Relaxed structures from a DFT study of gaseous TaCl4(acac); name: (acetylacetonato)tetrachlorotantalum

They can include metastable forms and fragments. An ion may have rearranged or come apart. Learned potentials proposed many of the starting structures.

The neutral form of TaCl4(acac) (5 C, 4 Cl, 7 H, 2 O and 1 Ta atoms, singlet), relaxed in ωB97X-D3(BJ):
19
pbc="F F F"
Ta 0.987 0.689 -1.979
Cl 3.147 0.47 -2.709
Cl 0.057 1.639 -3.843
Cl 1.387 2.742 -0.949
Cl 0.402 -1.482 -2.625
C 1.702 -1.209 1.908
C 0.865 -0.549 0.855
O 1.502 -0.157 -0.185
C -0.515 -0.378 1.013
C -1.306 0.269 0.056
C -2.776 0.475 0.259
O -0.835 0.727 -1.044
H 2.494 -0.51 2.22
H 2.198 -2.086 1.465
H 1.11 -1.515 2.779
H -0.986 -0.739 1.926
H -2.995 1.552 0.195
H -3.123 0.079 1.222
H -3.316 -0.018 -0.564

The cation of TaCl4(acac) (5 C, 4 Cl, 7 H, 2 O and 1 Ta atoms, charge +1, doublet), relaxed in ωB97X-D3(BJ):
19
pbc="F F F"
Ta 1.03 0.557 -2.211
Cl 3.135 0.281 -2.901
Cl 0.082 1.451 -4.023
Cl 1.345 2.505 -1.033
Cl 0.317 -1.606 -2.527
C 1.713 -1.142 1.965
C 0.959 -0.542 0.829
O 1.531 -0.286 -0.24
C -0.47 -0.261 1.003
C -1.336 0.339 -0.018
C -2.771 0.574 0.311
O -0.889 0.644 -1.132
H 1.653 -0.474 2.841
H 2.761 -1.303 1.686
H 1.246 -2.099 2.253
H -0.923 -0.515 1.966
H -2.844 1.239 1.188
H -3.247 -0.382 0.587
H -3.291 1.021 -0.544

The anion of TaCl4(acac) (5 C, 4 Cl, 7 H, 2 O and 1 Ta atoms, charge -1, doublet), relaxed in ωB97X-D3(BJ):
19
pbc="F F F"
Ta 0.945 0.63 -1.904
Cl 3.179 0.494 -2.704
Cl 0.067 1.676 -3.849
Cl 1.393 2.772 -0.91
Cl 0.455 -1.543 -2.807
C 1.722 -1.21 1.92
C 0.853 -0.569 0.878
O 1.478 -0.22 -0.23
C -0.516 -0.345 1.039
C -1.324 0.254 0.07
C -2.795 0.495 0.243
O -0.826 0.654 -1.084
H 2.531 -0.521 2.214
H 2.198 -2.117 1.51
H 1.143 -1.484 2.814
H -0.982 -0.656 1.977
H -3.015 1.572 0.152
H -3.149 0.141 1.222
H -3.359 -0.023 -0.55

The neutral form of TaCl3(acac) (5 C, 3 Cl, 7 H, 2 O and 1 Ta atoms, doublet), relaxed in ωB97X-D3(BJ):
18
pbc="F F F"
Ta -0.49 2.143 -0.697
Cl -2.303 2.208 -2.104
Cl 1.388 3.302 -1.333
Cl -1.286 3.956 0.557
C -0.45 -0.43 2.713
C -0.23 -0.133 1.266
O -0.536 1.145 0.921
C 0.238 -1.036 0.324
C 0.435 -0.732 -1.024
C 0.939 -1.673 -2.069
O 0.153 0.509 -1.442
H -1.505 -0.255 2.982
H 0.16 0.243 3.338
H -0.19 -1.47 2.948
H 0.467 -2.048 0.662
H 0.198 -1.783 -2.878
H 1.866 -1.284 -2.524
H 1.144 -2.663 -1.64

The cation of TaCl3(acac) (5 C, 3 Cl, 7 H, 2 O and 1 Ta atoms, charge +1, singlet), relaxed in ωB97X-D3(BJ):
18
pbc="F F F"
Ta -0.511 2.235 -0.675
Cl -2.179 2.205 -2.163
Cl 1.343 3.248 -1.408
Cl -1.284 3.914 0.618
C -0.451 -0.447 2.697
C -0.231 -0.133 1.26
O -0.525 1.108 0.918
C 0.24 -1.047 0.334
C 0.429 -0.701 -1.016
C 0.928 -1.661 -2.038
O 0.167 0.493 -1.43
H -1.507 -0.261 2.948
H 0.153 0.24 3.311
H -0.189 -1.486 2.933
H 0.468 -2.061 0.659
H 0.171 -1.755 -2.834
H 1.835 -1.246 -2.505
H 1.143 -2.647 -1.609

The anion of TaCl3(acac) (5 C, 3 Cl, 7 H, 2 O and 1 Ta atoms, charge -1, singlet), relaxed in ωB97X-D3(BJ):
18
pbc="F F F"
Ta -0.69 2.118 -0.652
Cl -2.548 2.094 -2.112
Cl 1.101 3.506 -1.323
Cl -1.684 3.959 0.608
C -0.404 -0.52 2.711
C -0.216 -0.172 1.266
O -0.639 1.089 0.951
C 0.331 -1.011 0.303
C 0.498 -0.678 -1.046
C 1.096 -1.594 -2.075
O 0.121 0.517 -1.486
H -1.469 -0.453 2.999
H 0.148 0.181 3.363
H -0.051 -1.542 2.918
H 0.652 -2.004 0.629
H 0.382 -1.782 -2.897
H 1.998 -1.144 -2.527
H 1.376 -2.562 -1.63
